Relaxed point defects in F7Al2Sc2S2 (I4/mmm)

Each is one defect in a periodic cell, named by the atoms that it adds and removes. Nearby atoms may have rearranged, and its site needn't be the most stable one. Unless it was free, the lattice is the bulk crystal's, which may come from another functional.

One interstitial He atom (Al10F35HeS10Sc10), relaxed in r2SCAN with the lattice free:
66
Lattice="7.2456 3.6228 0 10.8684 -3.6228 0 -27.1709 9.057 -13.9763" pbc="T T T"
Al -16.302 5.435 -12.183
F -14.492 5.434 -12.18
Al -12.682 5.433 -12.183
F -10.869 5.428 -12.18
F -19.926 7.245 -12.18
F -16.301 7.246 -12.183
F -12.686 7.245 -12.18
F -9.052 7.245 -12.18
Al -19.925 9.055 -12.183
F -18.114 9.055 -12.183
Al -16.303 9.057 -12.184
F -14.493 9.059 -12.183
Al -12.682 9.058 -12.183
F -10.869 9.062 -12.18
F -16.306 10.867 -12.183
F -16.304 5.435 -10.387
F -12.68 5.433 -10.387
F -9.057 5.434 -10.387
F -5.435 5.434 -10.387
F -12.682 9.057 -10.387
Sc -5.435 1.811 -8.362
Sc -12.681 5.434 -8.362
Sc -9.058 5.434 -8.362
Sc -5.435 5.434 -8.363
Sc -1.812 5.434 -8.362
S -10.869 3.623 -8.285
S -7.246 3.623 -8.285
S -3.624 3.623 -8.285
S -10.869 7.245 -8.285
S -7.246 7.245 -8.285
S -5.435 1.811 -5.698
S -1.812 1.811 -5.698
S 1.811 1.811 -5.698
S -5.435 5.434 -5.698
S -1.812 5.434 -5.698
Sc -10.869 3.623 -5.62
Sc -7.246 3.623 -5.62
Sc -3.623 3.623 -5.62
Sc -0.001 3.623 -5.62
Sc 3.622 3.623 -5.62
F -0.001 0.001 -3.596
F 3.622 -0.001 -3.596
F -3.623 3.623 -3.596
F -0.001 3.623 -3.595
F 3.621 3.622 -3.596
F 7.245 -1.812 -1.802
Al 0.001 0.001 -1.8
F 1.811 0 -1.802
Al 3.621 -0.001 -1.8
F 5.433 -0.006 -1.803
Al 7.246 -0.002 -1.8
F 9.057 -0.002 -1.8
Al 10.868 0 -1.799
F 0.001 1.812 -1.8
F 3.616 1.811 -1.803
F 7.25 1.811 -1.803
F 10.865 1.81 -1.8
F 1.81 3.625 -1.8
Al 3.621 3.624 -1.8
F 5.433 3.628 -1.803
F 0.006 0.006 -0.003
F 3.615 -0.006 -0.003
F 7.251 -0.007 -0.003
F 10.868 0 -0.003
F 14.484 0.006 -0.003
He 5.433 1.811 -0.003
